Relaxed point defects in CuAlI4 (P-43n)

Each is one defect in a periodic cell, named by the atoms that it adds and removes. Nearby atoms may have rearranged, and its site needn't be the most stable one. Unless it was free, the lattice is the bulk crystal's, which may come from another functional.

Cu in place of one I atom (Al12Cu13I47, charge -2), loosely relaxed in r2SCAN+rVV10:
72
Lattice="11.8048 11.8048 0 11.8048 0 -11.8048 0 11.8048 -11.8048" pbc="T T T"
I 10.41 10.353 -19.343
Cu 14.437 12.773 -18.93
Cu 15.693 10.823 -18.336
Al 12.631 14.229 -18.187
Al 11.909 8.924 -17.832
Cu 9.065 11.912 -17.692
I 13.522 10.352 -16.532
I 13.52 16.171 -16.486
I 10.717 13.34 -16.403
I 10.321 7.65 -16.259
I 7.414 10.417 -16.225
I 16.292 13.152 -16.051
Cu 11.868 17.535 -15.111
Cu 11.772 6.077 -14.778
Al 5.841 11.832 -14.782
Al 17.839 11.87 -14.556
I 10.22 16.164 -13.55
I 13.248 19.123 -13.488
I 10.065 4.675 -13.376
I 13.397 7.57 -13.396
I 4.239 10.394 -13.398
I 7.305 13.252 -13.256
I 16.171 16.208 -13.323
I 7.258 7.699 -13.158
I 16.275 10.325 -13.225
I 19.263 13.399 -13.042
Al 14.745 5.964 -11.929
Al 8.865 17.629 -11.947
Al 14.635 17.675 -11.905
Al 8.717 6.146 -11.76
Cu 5.751 14.753 -11.768
Cu 17.723 8.788 -11.746
Cu 17.691 14.922 -11.665
Cu 5.617 9.08 -11.597
I 13.161 4.513 -10.589
I 13.178 16.104 -10.476
I 7.522 16.122 -10.375
I 10.247 19.181 -10.443
I 16.179 7.305 -10.276
I 4.122 7.367 -10.31
I 10.178 7.596 -10.267
I 7.379 4.641 -10.181
I 19.209 10.254 -10.167
I 16.194 13.38 -10.161
I 4.112 13.636 -10.142
I 6.621 10.476 -9.709
Cu 11.688 5.923 -8.927
Cu 11.745 17.66 -8.945
Al 17.73 11.845 -8.803
Al 4.956 12.027 -8.206
I 10.711 3.947 -7.632
I 13.177 7.609 -7.589
I 1.469 7.356 -7.509
I 7.467 1.534 -7.427
I 16.18 10.335 -7.425
I 10.073 10.42 -7.392
I 13.241 13.425 -7.395
I 10.213 16.21 -7.413
I 7.07 13.431 -7.269
I 5.143 8.674 -6.154
Al 11.619 8.907 -6.037
Cu 14.656 11.81 -5.906
Al 11.76 14.873 -5.879
Cu 8.599 11.98 -5.85
I 10.217 7.274 -4.667
I 13.124 10.274 -4.452
I 4.348 1.543 -4.414
I 1.478 4.502 -4.405
I 10.28 13.494 -4.358
I 7.844 10.473 -3.881
I 4.411 4.495 -1.611
I 7.386 7.36 -1.55

Cu in place of one I atom (Al12Cu13I47, charge +1, atomic moments summing to 0.7 μB), loosely relaxed in r2SCAN+rVV10:
72
Lattice="11.8048 11.8048 0 11.8048 0 -11.8048 0 11.8048 -11.8048" pbc="T T T"
I 10.537 10.412 -19.229
Al 11.838 8.705 -17.706
Cu 9.032 11.864 -17.569
Cu 14.123 12.432 -17.611
Al 12.408 14.298 -17.601
Cu 11.684 11.931 -17.437
I 10.221 7.371 -16.303
I 7.511 10.288 -16.151
I 13.43 16.224 -16.237
I 13.227 10.25 -16.121
I 16.036 13.412 -16.109
I 10.283 13.519 -15.997
Cu 11.784 5.878 -14.8
Al 5.951 11.808 -14.778
Al 17.618 11.808 -14.847
Cu 11.809 17.732 -14.839
I 19.177 13.294 -13.472
I 13.298 7.465 -13.403
I 4.443 10.301 -13.372
I 7.477 13.307 -13.362
I 13.394 19.189 -13.39
I 10.242 4.394 -13.327
I 16.177 10.352 -13.326
I 16.274 16.249 -13.289
I 10.312 16.268 -13.292
I 7.534 7.489 -13.149
Al 14.885 6.002 -12.014
Cu 6.001 14.968 -12
Cu 17.788 8.934 -11.835
Cu 17.743 14.696 -11.801
Al 14.759 17.681 -11.823
Al 8.924 17.848 -11.827
Al 8.883 5.849 -11.718
Cu 5.855 8.877 -11.727
I 13.481 4.411 -10.617
I 4.418 13.513 -10.552
I 16.198 7.476 -10.395
I 13.341 16.136 -10.36
I 7.47 16.352 -10.357
I 7.486 4.294 -10.253
I 4.292 7.395 -10.264
I 19.31 10.358 -10.263
I 10.411 19.288 -10.31
I 16.257 13.288 -10.204
I 10.3 7.231 -10.097
I 7.128 10.249 -9.922
Cu 12.005 5.697 -8.867
Al 5.637 12.042 -8.863
Cu 11.851 17.656 -8.878
Al 17.785 11.798 -8.796
I 11.055 3.531 -7.754
I 3.615 10.973 -7.626
I 10.295 10.288 -7.463
I 10.298 16.139 -7.455
I 7.5 1.492 -7.357
I 1.585 7.366 -7.368
I 13.361 7.391 -7.436
I 16.299 10.253 -7.403
I 13.307 13.294 -7.432
I 7.212 13.427 -7.4
Al 11.794 8.823 -5.991
Cu 8.771 11.828 -6.002
Cu 14.767 11.755 -5.917
Al 11.786 14.705 -5.938
I 10.261 7.306 -4.602
I 7.175 10.299 -4.595
I 10.248 13.307 -4.45
I 4.421 1.484 -4.383
I 1.489 4.306 -4.412
I 13.269 10.223 -4.435
I 4.582 4.659 -1.785
I 7.607 7.599 -1.558

Cu in place of one I atom (Al12Cu13I47, charge -1, atomic moments summing to 0.6 μB), loosely relaxed in r2SCAN+rVV10:
72
Lattice="11.8048 11.8048 0 11.8048 0 -11.8048 0 11.8048 -11.8048" pbc="T T T"
I 10.344 10.232 -19.371
Cu 14.502 13.339 -19.444
Al 12.673 14.31 -18.188
Cu 15.265 11.558 -18.017
Al 11.845 8.868 -17.814
Cu 9.08 11.88 -17.767
I 10.826 13.267 -16.496
I 13.453 10.279 -16.439
I 13.574 16.154 -16.447
I 10.289 7.57 -16.239
I 7.52 10.472 -16.158
I 16.221 13.174 -16.027
Cu 11.86 17.485 -15.047
Cu 11.766 6.031 -14.757
Al 5.841 11.826 -14.778
Al 17.808 11.812 -14.583
I 4.246 10.254 -13.542
I 10.2 16.092 -13.53
I 13.246 19.085 -13.47
I 13.378 7.556 -13.397
I 10.099 4.62 -13.342
I 16.194 16.207 -13.316
I 16.229 10.32 -13.228
I 7.192 13.253 -13.153
I 19.254 13.374 -13.158
I 7.34 7.682 -13.147
Al 14.733 5.978 -11.906
Al 8.856 17.569 -11.919
Al 14.652 17.66 -11.885
Cu 17.727 8.796 -11.761
Al 8.75 6.096 -11.731
Cu 5.637 9.049 -11.67
Cu 5.654 14.786 -11.662
Cu 17.704 14.862 -11.697
I 13.176 4.514 -10.558
I 13.227 16.094 -10.43
I 10.259 19.118 -10.433
I 16.175 7.328 -10.278
I 4.133 7.408 -10.323
I 7.476 16.107 -10.321
I 7.393 4.562 -10.194
I 10.193 7.548 -10.217
I 19.214 10.283 -10.223
I 16.216 13.352 -10.178
I 6.654 10.658 -9.971
I 4.025 13.626 -9.942
Cu 11.738 5.93 -8.885
Cu 11.748 17.62 -8.911
Al 17.749 11.836 -8.798
Al 5.088 11.839 -8.064
I 10.742 3.942 -7.637
I 1.47 7.34 -7.469
I 13.26 7.554 -7.525
I 7.486 1.544 -7.438
I 16.229 10.321 -7.396
I 10.126 10.36 -7.404
I 13.254 13.389 -7.403
I 10.211 16.152 -7.402
I 7.113 13.325 -7.188
I 4.947 9.478 -6.704
Al 11.686 8.878 -6.013
Cu 14.691 11.814 -5.904
Al 11.756 14.802 -5.88
Cu 8.719 11.876 -5.794
I 10.272 7.266 -4.614
I 13.163 10.281 -4.452
I 4.371 1.552 -4.412
I 1.454 4.438 -4.39
I 10.29 13.411 -4.337
I 7.72 10.335 -3.962
I 4.354 4.438 -1.562
I 7.388 7.315 -1.525

Cu in place of one Al atom (Al11Cu13I48, charge -2), relaxed in r2SCAN+rVV10:
72
Lattice="11.8048 11.8048 0 11.8048 0 -11.8048 0 11.8048 -11.8048" pbc="T T T"
I 10.338 10.306 -19.237
I 13.286 13.374 -19.229
Al 11.784 8.852 -17.696
Cu 8.853 11.803 -17.705
Cu 14.675 11.806 -17.707
Al 11.776 14.756 -17.708
I 10.24 7.39 -16.308
I 13.3 10.234 -16.179
I 7.373 10.266 -16.21
I 10.333 13.297 -16.167
I 16.198 13.301 -16.184
I 13.314 16.167 -16.209
Al 5.928 11.81 -14.755
Cu 11.789 17.698 -14.766
Cu 11.863 6.039 -14.693
Al 17.669 11.777 -14.735
I 19.203 13.327 -13.384
I 10.262 4.417 -13.345
I 7.432 7.385 -13.317
I 13.299 7.49 -13.258
I 4.395 10.308 -13.345
I 16.215 10.264 -13.321
I 7.465 13.198 -13.288
I 10.275 16.2 -13.286
I 16.17 16.212 -13.317
I 13.336 19.215 -13.296
Cu 5.854 14.83 -11.936
Al 8.901 5.901 -11.809
Cu 14.757 5.899 -11.8
Cu 5.915 8.858 -11.815
Cu 17.719 14.751 -11.797
Al 8.805 17.707 -11.802
Al 14.755 17.706 -11.802
Cu 17.658 8.777 -11.665
I 13.303 4.299 -10.345
I 7.44 4.41 -10.298
I 4.365 7.399 -10.292
I 10.253 7.388 -10.264
I 19.276 10.406 -10.317
I 16.196 13.304 -10.268
I 4.398 13.353 -10.282
I 7.453 16.165 -10.312
I 13.342 16.194 -10.3
I 10.266 19.218 -10.311
I 16.215 7.357 -10.208
I 7.402 10.271 -10.225
Cu 11.834 5.74 -8.938
Al 5.864 11.834 -8.886
Al 17.731 11.798 -8.862
Cu 11.793 17.719 -8.848
I 13.292 7.406 -7.453
I 16.218 10.282 -7.48
I 7.369 1.528 -7.399
I 1.511 7.442 -7.396
I 4.394 10.316 -7.427
I 10.315 10.268 -7.409
I 7.394 13.308 -7.443
I 13.313 13.327 -7.397
I 10.312 16.131 -7.42
I 10.232 4.412 -7.292
Al 11.843 8.82 -5.938
Cu 8.856 11.807 -5.904
Cu 14.836 11.802 -5.906
Al 11.85 14.783 -5.871
I 1.51 4.377 -4.355
I 10.303 7.486 -4.375
I 7.4 10.3 -4.365
I 13.318 10.27 -4.417
I 10.316 13.343 -4.397
I 4.41 1.519 -4.332
I 4.411 4.445 -1.592
I 7.448 7.438 -1.488

Cu in place of one Al atom (Al11Cu13I48, charge -1, atomic moments summing to 0.8 μB), relaxed in r2SCAN+rVV10:
72
Lattice="11.8048 11.8048 0 11.8048 0 -11.8048 0 11.8048 -11.8048" pbc="T T T"
I 10.325 10.285 -19.231
I 13.292 13.335 -19.23
Al 11.802 8.855 -17.703
Cu 8.855 11.802 -17.706
Cu 14.725 11.802 -17.711
Al 11.804 14.753 -17.718
I 10.279 7.414 -16.252
I 7.389 10.277 -16.189
I 13.292 10.271 -16.192
I 10.316 13.335 -16.191
I 16.202 13.314 -16.177
I 13.316 16.172 -16.209
Al 5.91 11.806 -14.762
Al 17.691 11.791 -14.755
Cu 11.796 17.708 -14.759
Cu 11.881 6.017 -14.716
I 19.215 13.309 -13.361
I 10.323 4.413 -13.303
I 7.448 7.384 -13.312
I 13.377 7.49 -13.323
I 4.396 10.306 -13.339
I 16.206 10.296 -13.339
I 7.425 13.257 -13.315
I 10.265 16.204 -13.287
I 16.171 16.217 -13.325
I 13.33 19.22 -13.284
Cu 5.824 14.803 -11.919
Al 8.9 5.899 -11.806
Cu 14.749 5.914 -11.83
Cu 5.91 8.849 -11.805
Cu 17.71 14.755 -11.81
Al 8.806 17.701 -11.8
Al 14.755 17.704 -11.802
Cu 17.627 8.795 -11.687
I 7.448 4.407 -10.305
I 4.373 7.387 -10.286
I 10.302 7.389 -10.29
I 19.223 10.325 -10.291
I 4.403 13.302 -10.28
I 16.193 13.3 -10.275
I 7.399 16.188 -10.312
I 13.34 16.185 -10.311
I 10.255 19.208 -10.31
I 13.468 4.359 -10.238
I 16.062 7.458 -10.242
I 7.421 10.282 -10.247
Cu 11.88 5.787 -8.91
Al 5.893 11.808 -8.866
Al 17.706 11.792 -8.858
Cu 11.802 17.705 -8.855
I 7.389 1.51 -7.435
I 10.287 4.385 -7.375
I 1.513 7.434 -7.398
I 13.298 7.427 -7.392
I 4.409 10.292 -7.43
I 10.321 10.279 -7.412
I 16.219 10.286 -7.436
I 7.389 13.315 -7.43
I 13.309 13.336 -7.41
I 10.3 16.151 -7.405
Al 11.815 8.846 -5.902
Cu 8.853 11.805 -5.901
Cu 14.785 11.801 -5.9
Al 11.826 14.764 -5.886
I 4.417 1.513 -4.371
I 1.512 4.373 -4.389
I 10.281 7.461 -4.382
I 7.395 10.287 -4.371
I 13.308 10.271 -4.384
I 10.318 13.332 -4.388
I 4.306 4.381 -1.574
I 7.391 7.399 -1.486

Al in place of one I atom (Al13Cu12I47, charge +2), relaxed in r2SCAN+rVV10:
72
Lattice="11.8048 11.8048 0 11.8048 0 -11.8048 0 11.8048 -11.8048" pbc="T T T"
I 10.753 10.631 -19.105
Al 12.648 12.28 -17.918
Al 11.881 8.659 -17.682
Cu 8.732 11.966 -17.575
Cu 15.053 11.62 -17.541
Al 11.855 14.769 -17.543
I 10.227 7.463 -16.246
I 7.415 10.287 -16.179
I 13.377 16.194 -16.159
I 13.316 10.242 -16.073
I 16.15 13.343 -16.095
I 10.298 13.349 -15.994
Cu 11.785 5.877 -14.795
Al 5.885 11.839 -14.779
Al 17.73 11.752 -14.731
Cu 11.783 17.769 -14.723
I 4.383 10.317 -13.388
I 19.234 13.289 -13.387
I 10.233 4.396 -13.342
I 7.453 7.433 -13.295
I 13.259 7.454 -13.331
I 16.209 10.32 -13.281
I 7.414 13.304 -13.341
I 16.227 16.23 -13.32
I 13.371 19.238 -13.312
I 10.315 16.233 -13.228
Al 14.813 5.965 -11.912
Cu 5.922 14.922 -11.937
Al 8.847 5.893 -11.797
Cu 5.866 8.876 -11.827
Cu 17.78 8.853 -11.774
Cu 17.726 14.725 -11.808
Al 14.767 17.698 -11.817
Al 8.871 17.778 -11.778
I 13.372 4.408 -10.481
I 4.344 13.485 -10.438
I 7.452 4.373 -10.288
I 4.391 7.37 -10.292
I 16.152 7.445 -10.327
I 16.218 13.28 -10.266
I 13.375 16.161 -10.319
I 7.415 16.287 -10.305
I 10.335 19.28 -10.284
I 10.235 7.379 -10.242
I 7.296 10.318 -10.19
I 19.292 10.312 -10.227
Al 5.79 11.979 -8.996
Cu 11.909 5.905 -8.939
Cu 11.782 17.628 -8.911
Al 17.716 11.777 -8.847
I 3.9 10.508 -7.845
I 10.578 3.993 -7.641
I 7.437 1.538 -7.465
I 10.278 10.257 -7.455
I 13.275 13.311 -7.452
I 1.563 7.347 -7.39
I 13.33 7.404 -7.391
I 16.248 10.276 -7.405
I 7.209 13.33 -7.381
I 10.256 16.163 -7.423
Cu 8.801 11.783 -5.964
Al 11.782 8.846 -5.938
Cu 14.735 11.796 -5.921
Al 11.768 14.713 -5.945
I 10.268 7.357 -4.495
I 7.246 10.25 -4.503
I 4.412 1.53 -4.418
I 1.474 4.341 -4.437
I 13.255 10.27 -4.414
I 10.245 13.312 -4.443
I 4.45 4.582 -1.691
I 7.527 7.483 -1.528

Al in place of one I atom (Al13Cu12I47, charge -2), relaxed in r2SCAN+rVV10:
72
Lattice="11.8048 11.8048 0 11.8048 0 -11.8048 0 11.8048 -11.8048" pbc="T T T"
I 12.311 13.223 -21.701
Al 13.08 12.79 -19.236
I 10.587 10.783 -18.99
Cu 14.74 11.591 -18.158
Al 11.787 14.693 -18.019
Al 11.938 9.009 -17.66
Cu 8.771 12.114 -17.593
I 16.237 13.157 -16.359
I 10.318 7.579 -16.306
I 9.829 14.047 -16.319
I 13.27 16.099 -16.273
I 13.636 10.082 -16.146
I 7.405 10.476 -16.147
Al 17.747 11.853 -14.784
Cu 11.862 17.659 -14.805
Cu 11.833 6.1 -14.713
Al 5.866 11.962 -14.73
I 7.36 7.405 -13.455
I 10.276 4.483 -13.384
I 19.209 13.427 -13.374
I 16.085 16.227 -13.38
I 16.276 10.339 -13.329
I 4.379 10.422 -13.331
I 13.297 19.282 -13.295
I 13.411 7.415 -13.211
I 7.259 13.487 -13.245
I 10.346 16.257 -13.153
Al 8.873 6.02 -11.896
Cu 5.96 8.933 -11.879
Cu 17.681 14.866 -11.844
Al 8.761 17.695 -11.758
Al 14.757 17.782 -11.848
Cu 17.624 8.747 -11.748
Cu 5.633 14.73 -11.585
Al 14.048 5.792 -11.109
I 10.32 7.493 -10.472
I 7.435 4.518 -10.383
I 4.404 7.474 -10.369
I 7.56 10.326 -10.381
I 16.154 13.344 -10.366
I 19.195 10.311 -10.293
I 13.377 16.301 -10.271
I 10.13 19.291 -10.275
I 16.13 7.348 -10.232
I 7.355 16.204 -10.233
I 4.424 13.099 -9.939
Cu 12.395 5.479 -9.506
Al 17.684 11.86 -8.937
Cu 11.761 17.811 -8.893
Al 6.094 11.634 -8.733
I 10.607 4.654 -7.779
I 7.38 1.618 -7.6
I 1.462 7.67 -7.592
I 16.205 10.399 -7.454
I 13.437 7.497 -7.365
I 10.402 10.256 -7.393
I 7.592 13.244 -7.411
I 13.326 13.435 -7.417
I 10.31 16.256 -7.394
I 4.913 9.964 -7.226
Al 11.922 8.828 -5.891
Cu 14.776 11.887 -5.882
Al 11.874 14.886 -5.893
Cu 9.025 11.784 -5.824
I 1.551 4.587 -4.474
I 4.395 1.662 -4.376
I 10.346 7.45 -4.393
I 13.304 10.377 -4.362
I 10.437 13.429 -4.362
I 7.647 10.338 -4.165
I 7.284 7.245 -1.526
I 3.63 4.058 -0.886

Al in place of one I atom (Al13Cu12I47, charge +1, atomic moments summing to 0.5 μB), loosely relaxed in r2SCAN+rVV10:
72
Lattice="11.8048 11.8048 0 11.8048 0 -11.8048 0 11.8048 -11.8048" pbc="T T T"
I 10.745 10.718 -19.026
Al 12.885 12.553 -18.376
Cu 14.934 11.548 -17.687
Al 11.662 14.769 -17.652
Al 11.953 8.785 -17.635
Cu 8.771 11.976 -17.552
I 10.263 7.481 -16.291
I 13.297 16.171 -16.275
I 7.393 10.302 -16.181
I 16.18 13.259 -16.218
I 13.452 10.142 -16.043
I 10.116 13.531 -15.988
Cu 11.77 5.906 -14.801
Al 5.872 11.829 -14.766
Al 17.714 11.759 -14.763
Cu 11.809 17.718 -14.776
I 10.24 4.388 -13.353
I 7.425 7.393 -13.369
I 4.36 10.312 -13.378
I 19.218 13.29 -13.394
I 16.163 16.168 -13.37
I 13.262 7.405 -13.27
I 16.221 10.334 -13.262
I 7.358 13.312 -13.305
I 13.363 19.219 -13.336
I 10.324 16.243 -13.213
Cu 5.901 8.87 -11.856
Al 14.767 17.681 -11.853
Al 8.834 5.901 -11.844
Al 14.75 5.908 -11.816
Cu 17.761 8.849 -11.755
Cu 17.7 14.729 -11.836
Cu 5.865 14.836 -11.814
Al 8.876 17.765 -11.762
I 4.413 7.354 -10.353
I 7.42 4.399 -10.335
I 13.326 4.373 -10.332
I 10.23 7.423 -10.336
I 16.15 7.413 -10.301
I 7.427 10.347 -10.346
I 16.214 13.292 -10.255
I 4.336 13.364 -10.279
I 13.383 16.183 -10.304
I 7.421 16.265 -10.286
I 10.307 19.278 -10.255
I 19.28 10.296 -10.207
Al 5.91 11.852 -8.954
Cu 11.802 5.93 -8.904
Cu 11.807 17.666 -8.88
Al 17.717 11.788 -8.839
I 4.412 10.214 -7.625
I 7.417 1.536 -7.453
I 10.29 4.315 -7.512
I 10.274 10.255 -7.455
I 1.548 7.426 -7.428
I 13.301 7.442 -7.422
I 16.228 10.286 -7.412
I 7.339 13.315 -7.44
I 13.275 13.314 -7.443
I 10.278 16.17 -7.418
Al 11.774 8.851 -5.93
Cu 8.821 11.778 -5.937
Cu 14.732 11.798 -5.908
Al 11.779 14.725 -5.929
I 10.269 7.392 -4.459
I 4.4 1.529 -4.403
I 1.48 4.356 -4.428
I 7.327 10.242 -4.439
I 13.256 10.27 -4.404
I 10.273 13.317 -4.42
I 4.381 4.485 -1.566
I 7.492 7.45 -1.499

Al in place of one I atom (Al13Cu12I47, charge -1, atomic moments summing to 0.5 μB), loosely relaxed in r2SCAN+rVV10:
72
Lattice="11.8048 11.8048 0 11.8048 0 -11.8048 0 11.8048 -11.8048" pbc="T T T"
I 12.43 12.79 -21.664
Al 12.903 12.614 -19.167
I 10.565 10.694 -18.956
Cu 14.698 11.634 -17.867
Al 11.841 14.673 -17.914
Al 11.877 8.898 -17.597
Cu 8.755 12.082 -17.597
I 10.237 7.503 -16.27
I 16.186 13.241 -16.332
I 9.955 13.911 -16.273
I 13.34 16.098 -16.314
I 13.439 10.195 -16.07
I 7.39 10.464 -16.134
Al 17.722 11.828 -14.821
Cu 11.86 17.646 -14.835
Cu 11.829 6.071 -14.701
Al 5.85 11.97 -14.728
I 19.191 13.419 -13.452
I 7.44 7.436 -13.371
I 16.251 10.337 -13.368
I 16.139 16.259 -13.376
I 13.322 19.249 -13.359
I 10.331 4.446 -13.309
I 4.402 10.418 -13.299
I 7.263 13.533 -13.294
I 13.342 7.493 -13.227
I 10.342 16.261 -13.193
Cu 17.701 14.835 -11.851
Al 14.755 17.773 -11.851
Al 8.903 5.976 -11.838
Cu 17.682 8.805 -11.793
Cu 5.961 8.926 -11.835
Al 8.819 17.756 -11.781
Cu 5.681 14.892 -11.694
Al 14.062 5.91 -11.111
I 7.438 4.481 -10.352
I 16.178 13.339 -10.361
I 10.32 7.445 -10.344
I 16.174 7.435 -10.269
I 4.374 7.471 -10.35
I 7.529 10.306 -10.285
I 19.235 10.361 -10.327
I 7.385 16.279 -10.271
I 13.375 16.29 -10.281
I 10.223 19.32 -10.294
I 4.487 13.241 -10.027
Cu 12.411 5.852 -9.446
Al 17.708 11.858 -8.935
Cu 11.768 17.784 -8.882
Al 6.052 11.73 -8.759
I 10.76 4.416 -7.874
I 7.396 1.618 -7.567
I 13.41 7.482 -7.471
I 1.469 7.61 -7.492
I 16.239 10.389 -7.457
I 10.399 10.282 -7.415
I 7.541 13.293 -7.391
I 13.316 13.419 -7.431
I 10.301 16.229 -7.404
I 4.637 10.126 -7.335
Al 11.912 8.82 -5.945
Cu 14.767 11.871 -5.91
Al 11.866 14.862 -5.896
Cu 9.009 11.807 -5.846
I 10.352 7.377 -4.499
I 4.343 1.639 -4.365
I 1.533 4.551 -4.446
I 13.343 10.295 -4.397
I 10.435 13.397 -4.36
I 7.539 10.315 -4.304
I 7.386 7.346 -1.553
I 3.618 4.173 -0.928

Al in place of one Cu atom (Al13Cu11I48, charge +2), loosely relaxed in r2SCAN+rVV10:
72
Lattice="11.8048 11.8048 0 11.8048 0 -11.8048 0 11.8048 -11.8048" pbc="T T T"
I 10.331 10.333 -19.257
I 13.337 13.358 -19.181
Al 11.707 8.743 -17.857
Cu 8.788 11.805 -17.706
Al 14.749 11.807 -17.712
Al 11.706 14.867 -17.559
I 7.388 10.28 -16.169
I 13.347 10.25 -16.236
I 10.333 13.277 -16.157
I 16.162 13.274 -16.161
I 13.335 16.208 -16.183
I 10.332 7.525 -16.131
Al 5.893 11.814 -14.756
Cu 11.839 5.87 -14.748
Al 17.803 11.658 -14.654
Cu 11.773 17.743 -14.712
I 19.176 13.386 -13.439
I 10.264 4.394 -13.313
I 7.444 7.413 -13.319
I 13.322 7.421 -13.264
I 4.374 10.324 -13.333
I 16.18 10.289 -13.301
I 7.427 13.258 -13.296
I 10.276 16.182 -13.281
I 16.19 16.253 -13.326
I 13.329 19.248 -13.286
Al 8.853 5.904 -11.805
Al 14.791 5.903 -11.807
Cu 5.869 8.84 -11.838
Cu 17.736 8.805 -11.77
Cu 5.932 14.81 -11.844
Cu 17.673 14.769 -11.776
Al 8.85 17.709 -11.804
Al 14.719 17.706 -11.806
I 7.448 4.388 -10.296
I 13.323 4.383 -10.347
I 4.382 7.359 -10.288
I 10.254 7.419 -10.287
I 16.176 7.387 -10.264
I 19.236 10.349 -10.314
I 4.37 13.332 -10.311
I 16.179 13.288 -10.279
I 7.43 16.228 -10.274
I 13.337 16.157 -10.323
I 10.272 19.238 -10.325
I 7.373 10.221 -10.176
Al 5.997 11.955 -8.971
Cu 11.837 5.937 -8.871
Al 17.701 11.796 -8.859
Cu 11.775 17.666 -8.914
I 10.333 4.279 -7.479
I 4.36 10.339 -7.456
I 7.387 1.523 -7.44
I 1.525 7.394 -7.423
I 13.331 7.428 -7.382
I 10.325 10.27 -7.43
I 16.229 10.287 -7.426
I 13.283 13.323 -7.427
I 7.37 13.353 -7.377
I 10.281 16.213 -7.359
Al 11.813 8.854 -5.892
Cu 8.918 11.805 -5.907
Cu 14.756 11.805 -5.902
Al 11.814 14.755 -5.914
I 4.423 1.523 -4.38
I 1.529 4.371 -4.419
I 10.274 7.398 -4.446
I 7.376 10.254 -4.433
I 13.286 10.282 -4.379
I 10.317 13.343 -4.382
I 4.376 4.424 -1.546
I 7.428 7.38 -1.532

Al in place of one Cu atom (Al13Cu11I48, charge +1, atomic moments summing to 0.6 μB), relaxed in r2SCAN+rVV10:
72
Lattice="11.8048 11.8048 0 11.8048 0 -11.8048 0 11.8048 -11.8048" pbc="T T T"
I 13.181 13.466 -19.327
I 10.313 10.272 -19.218
Al 11.692 8.728 -17.741
Cu 8.809 11.802 -17.709
Al 14.762 11.819 -17.695
Al 11.699 14.87 -17.676
I 10.21 7.345 -16.215
I 7.386 10.284 -16.169
I 10.313 13.33 -16.202
I 13.303 16.193 -16.211
I 13.18 10.127 -16.097
I 16.354 13.447 -16.036
Cu 11.808 5.876 -14.751
Al 5.894 11.812 -14.756
Cu 11.784 17.734 -14.724
Al 17.819 11.782 -14.641
I 10.279 4.374 -13.276
I 7.429 7.375 -13.335
I 13.313 7.41 -13.275
I 4.383 10.32 -13.328
I 16.211 10.323 -13.319
I 7.423 13.301 -13.345
I 10.274 16.186 -13.284
I 16.199 16.244 -13.31
I 13.338 19.239 -13.289
I 19.303 13.293 -13.246
Al 8.853 5.902 -11.804
Al 14.769 5.905 -11.809
Cu 5.899 8.841 -11.829
Cu 17.726 8.823 -11.783
Cu 5.924 14.796 -11.837
Cu 17.704 14.766 -11.782
Al 8.851 17.711 -11.806
Al 14.74 17.707 -11.805
I 7.43 4.427 -10.275
I 13.32 4.397 -10.336
I 4.388 7.371 -10.299
I 10.277 7.434 -10.33
I 16.169 7.393 -10.278
I 7.488 10.308 -10.35
I 19.232 10.303 -10.266
I 4.398 13.308 -10.305
I 16.183 13.295 -10.277
I 7.431 16.228 -10.281
I 13.34 16.172 -10.32
I 10.274 19.235 -10.324
Al 6 11.841 -8.983
Cu 11.81 5.928 -8.87
Al 17.701 11.797 -8.862
Cu 11.782 17.676 -8.896
I 4.499 10.201 -7.59
I 7.387 1.517 -7.443
I 10.222 4.451 -7.394
I 1.492 7.401 -7.39
I 13.324 7.423 -7.383
I 10.321 10.267 -7.424
I 16.226 10.289 -7.426
I 7.386 13.309 -7.436
I 13.287 13.326 -7.424
I 10.283 16.165 -7.402
Al 11.81 8.851 -5.895
Cu 8.895 11.805 -5.908
Cu 14.754 11.804 -5.903
Al 11.809 14.755 -5.911
I 4.412 1.519 -4.376
I 1.521 4.369 -4.415
I 10.28 7.439 -4.407
I 7.389 10.301 -4.379
I 13.294 10.274 -4.383
I 10.315 13.343 -4.385
I 4.369 4.423 -1.536
I 7.43 7.385 -1.528
